Relaxed structures from a DFT study of these cases:
- Cu (Fm-3m)
- pseudomorphic Cu on Zn(0001)

They can include metastable forms and reference structures, such as a clean host or a free molecule. Learned potentials proposed many of the starting structures, and made any amorphous part.

Whole layers (CuZn8), relaxed in r2SCAN+rVV10 with the first 2 atoms held:
9
Lattice="2.5944 0 0 1.2972 2.2468 0 0 0 39.1" pbc="T T F"
Zn 0 0 2
Zn 2.594 1.498 4.44
Zn 0 0 6.834
Zn 2.594 1.498 9.264
Zn 0 0 11.742
Zn 2.594 1.498 14.2
Zn 0 0 16.635
Zn 2.594 1.498 19.016
Cu 0 0 21.107

Whole layers (CuZn8), relaxed in r2SCAN+rVV10 with the first 2 atoms held:
9
Lattice="2.5944 0 0 1.2972 2.2468 0 0 0 39.1" pbc="T T F"
Zn 0 0 2
Zn 2.594 1.498 4.44
Zn 0 0 6.832
Zn 2.594 1.498 9.26
Zn 1.297 2.246 11.738
Zn 2.594 1.496 14.2
Zn 1.297 2.244 16.645
Zn 2.594 1.495 19.048
Cu 1.297 0.746 21.156

Whole layers (CuZn8), relaxed in PBEsol with the first 2 atoms held:
9
Lattice="2.5966 0 0 1.2983 2.2487 0 0 0 39.1332" pbc="T T F"
Zn 0 0 2.002
Zn 2.597 1.499 4.444
Zn 0 0 6.841
Zn 2.597 1.5 9.272
Zn 2.597 0.001 11.741
Zn 2.597 1.5 14.193
Zn 2.597 0.001 16.628
Zn 2.597 1.501 19.008
Cu 2.597 0.002 21.095

Whole layers (CuZn8), relaxed in rev-vdW-DF2 with the first 2 atoms held:
9
Lattice="2.6269 0 0 1.3135 2.275 0 0 0 39.5899" pbc="T T F"
Zn 0 0 2.025
Zn 2.627 1.517 4.496
Zn 1.314 2.274 6.962
Zn 2.627 1.514 9.466
Zn 1.314 2.272 12.008
Zn 2.627 1.513 14.534
Zn 1.314 2.272 17.046
Zn 2.627 1.513 19.507
Cu 1.314 2.271 21.648

Whole layers (CuZn8), relaxed in RPBE with the first 2 atoms held:
9
Lattice="2.6765 0 0 1.3383 2.3179 0 0 0 40.3375" pbc="T T F"
Zn 0 0 2.063
Zn 2.677 1.545 4.581
Zn 4.013 2.317 7.097
Zn 2.673 1.545 9.653
Zn 4.011 2.317 12.25
Zn 2.673 1.545 14.83
Zn 4.011 2.318 17.397
Zn 2.673 1.545 19.909
Cu 1.342 2.312 22.081

Whole layers (Cu2Zn8), relaxed in r2SCAN+rVV10 with the first 2 atoms held:
10
Lattice="2.5944 0 0 1.2972 2.2468 0 0 0 39.1" pbc="T T F"
Zn 0 0 2
Zn 2.594 1.498 4.44
Zn 1.297 2.246 6.83
Zn 2.594 1.499 9.259
Zn 2.594 0.005 11.746
Zn 2.594 1.506 14.214
Zn 2.594 0.009 16.63
Zn 2.594 1.507 18.961
Cu 2.594 0.008 21.034
Cu 1.297 0.757 23.016

Whole layers (Cu2Zn8), relaxed in r2SCAN+rVV10 with the first 2 atoms held:
10
Lattice="2.5944 0 0 1.2972 2.2468 0 0 0 39.1" pbc="T T F"
Zn 0 0 2
Zn 2.594 1.498 4.44
Zn 1.297 2.247 6.831
Zn 2.594 1.499 9.259
Zn 2.594 0.006 11.746
Zn 2.594 1.508 14.214
Zn 2.594 0.012 16.628
Zn 2.594 1.51 18.957
Cu 2.594 0.012 21.031
Cu 2.594 1.51 23.015

Whole layers (Cu2Zn8), relaxed in PBEsol with the first 2 atoms held:
10
Lattice="2.5966 0 0 1.2983 2.2487 0 0 0 39.1332" pbc="T T F"
Zn 0 0 2.002
Zn 2.597 1.499 4.444
Zn 1.298 2.247 6.835
Zn 2.597 1.496 9.261
Zn 1.298 2.243 11.737
Zn 2.597 1.491 14.195
Zn 1.298 2.239 16.614
Zn 2.597 1.489 18.948
Cu 1.298 2.238 21.018
Cu 1.298 0.739 22.998

Whole layers (Cu2Zn8), relaxed in rev-vdW-DF2 with the first 2 atoms held:
10
Lattice="2.6269 0 0 1.3135 2.275 0 0 0 39.5899" pbc="T T F"
Zn 0 0 2.025
Zn 2.627 1.517 4.496
Zn 2.626 0.001 6.959
Zn 2.625 1.518 9.466
Zn 2.624 0.001 12.021
Zn 2.623 1.518 14.567
Zn 2.622 0.001 17.073
Zn 2.622 1.516 19.479
Cu 3.935 2.273 21.587
Cu 1.308 0.756 23.598

Whole layers (Cu2Zn8), relaxed in RPBE with the first 2 atoms held:
10
Lattice="2.6765 0 0 1.3383 2.3179 0 0 0 40.3375" pbc="T T F"
Zn 0 0 2.063
Zn 2.677 1.545 4.581
Zn 0 0 7.095
Zn 2.676 1.546 9.654
Zn 1.338 2.317 12.268
Zn 2.676 1.543 14.873
Zn 1.338 2.315 17.433
Zn 2.676 1.543 19.886
Cu 1.338 2.316 22.029
Cu 1.338 0.771 24.072

Whole layers (Cu3Zn8), relaxed in r2SCAN+rVV10 with the first 2 atoms held:
11
Lattice="2.5944 0 0 1.2972 2.2468 0 0 0 39.1" pbc="T T F"
Zn 0 0 2
Zn 2.594 1.498 4.44
Zn 2.594 0.002 6.831
Zn 2.594 1.501 9.26
Zn 2.594 0.005 11.746
Zn 2.594 1.504 14.208
Zn 2.594 0.007 16.622
Zn 2.594 1.506 18.962
Cu 2.594 0.009 21.047
Cu 1.297 0.758 23.047
Cu 2.594 1.507 25.035

Whole layers (Cu3Zn8), relaxed in r2SCAN+rVV10 with the first 2 atoms held:
11
Lattice="2.5944 0 0 1.2972 2.2468 0 0 0 39.1" pbc="T T F"
Zn 0 0 2
Zn 2.594 1.498 4.44
Zn 1.297 2.245 6.83
Zn 2.594 1.493 9.259
Zn 1.297 2.24 11.744
Zn 2.594 1.489 14.205
Zn 1.297 2.238 16.618
Zn 2.594 1.49 18.957
Cu 1.297 2.24 21.042
Cu 1.297 0.743 23.046
Cu 1.297 2.241 25.042

Whole layers (Cu3Zn8), relaxed in PBEsol with the first 2 atoms held:
11
Lattice="2.5966 0 0 1.2983 2.2487 0 0 0 39.1332" pbc="T T F"
Zn 0 0 2.002
Zn 2.597 1.499 4.444
Zn 1.298 2.247 6.835
Zn 2.597 1.495 9.262
Zn 1.298 2.242 11.736
Zn 2.597 1.491 14.19
Zn 1.298 2.239 16.607
Zn 2.597 1.488 18.953
Cu 1.298 2.238 21.038
Cu 1.298 0.738 23.039
Cu 2.597 1.488 25.024

Whole layers (Cu3Zn8), relaxed in rev-vdW-DF2 with the first 2 atoms held:
11
Lattice="2.6269 0 0 1.3135 2.275 0 0 0 39.5899" pbc="T T F"
Zn 0 0 2.025
Zn 2.627 1.517 4.496
Zn 2.627 0.003 6.96
Zn 2.627 1.522 9.464
Zn 2.627 0.007 12.012
Zn 2.627 1.526 14.539
Zn 2.627 0.011 17.032
Zn 2.627 1.528 19.442
Cu 2.627 0.011 21.561
Cu 1.314 0.77 23.584
Cu 2.627 1.528 25.598

Whole layers (Cu3Zn8), relaxed in RPBE with the first 2 atoms held:
11
Lattice="2.6765 0 0 1.3383 2.3179 0 0 0 40.3375" pbc="T T F"
Zn 0 0 2.063
Zn 2.677 1.545 4.581
Zn 2.677 0.001 7.097
Zn 2.676 1.547 9.652
Zn 2.677 0.002 12.258
Zn 2.677 1.548 14.84
Zn 2.676 0.003 17.387
Zn 2.676 1.548 19.846
Cu 2.676 0.003 22.002
Cu 1.338 0.775 24.061
Cu 2.676 1.548 26.107

Whole layers (CuZn8), relaxed in r2SCAN+rVV10 with the first 2 atoms held:
9
Lattice="2.5944 0 0 1.2972 2.2468 0 0 0 39.1" pbc="T T F"
Zn 0 0 2
Zn 2.594 1.498 4.44
Zn 0 0 6.838
Zn 2.594 1.498 9.293
Zn 1.297 2.246 11.776
Zn 2.594 1.498 14.222
Zn 1.297 2.246 16.587
Cu 2.594 1.498 18.68
Zn 0 0 20.827

Whole layers (CuZn8), relaxed in r2SCAN+rVV10 with the first 2 atoms held:
9
Lattice="2.5944 0 0 1.2972 2.2468 0 0 0 39.1" pbc="T T F"
Zn 0 0 2
Zn 2.594 1.498 4.44
Zn 1.297 2.245 6.838
Zn 2.594 1.495 9.294
Zn 1.297 2.242 11.777
Zn 2.594 1.493 14.221
Zn 1.297 2.242 16.585
Cu 2.594 1.493 18.677
Zn 1.297 0.744 20.824

Whole layers (CuZn8), relaxed in PBEsol with the first 2 atoms held:
9
Lattice="2.5966 0 0 1.2983 2.2487 0 0 0 39.1332" pbc="T T F"
Zn 0 0 2.002
Zn 2.597 1.499 4.444
Zn 2.597 0.002 6.842
Zn 2.597 1.502 9.294
Zn 2.597 0.004 11.768
Zn 2.597 1.505 14.214
Zn 2.597 0.006 16.584
Cu 2.597 1.506 18.679
Zn 2.597 0.007 20.824

Whole layers (CuZn8), relaxed in rev-vdW-DF2 with the first 2 atoms held:
9
Lattice="2.6269 0 0 1.3135 2.275 0 0 0 39.5899" pbc="T T F"
Zn 0 0 2.025
Zn 2.627 1.517 4.496
Zn 0 0.001 6.96
Zn 2.627 1.519 9.49
Zn 2.628 0.004 12.044
Zn 2.628 1.522 14.568
Zn 2.628 0.005 17.006
Cu 2.628 1.522 19.141
Zn 2.628 0.006 21.332

Whole layers (CuZn8), relaxed in RPBE with the first 2 atoms held:
9
Lattice="2.6765 0 0 1.3383 2.3179 0 0 0 40.3375" pbc="T T F"
Zn 0 0 2.063
Zn 2.677 1.545 4.581
Zn 0 0 7.096
Zn 2.676 1.544 9.68
Zn 4.012 2.317 12.291
Zn 2.674 1.546 14.871
Zn 2.675 0.001 17.358
Cu 2.675 1.546 19.529
Zn 2.675 0.001 21.762
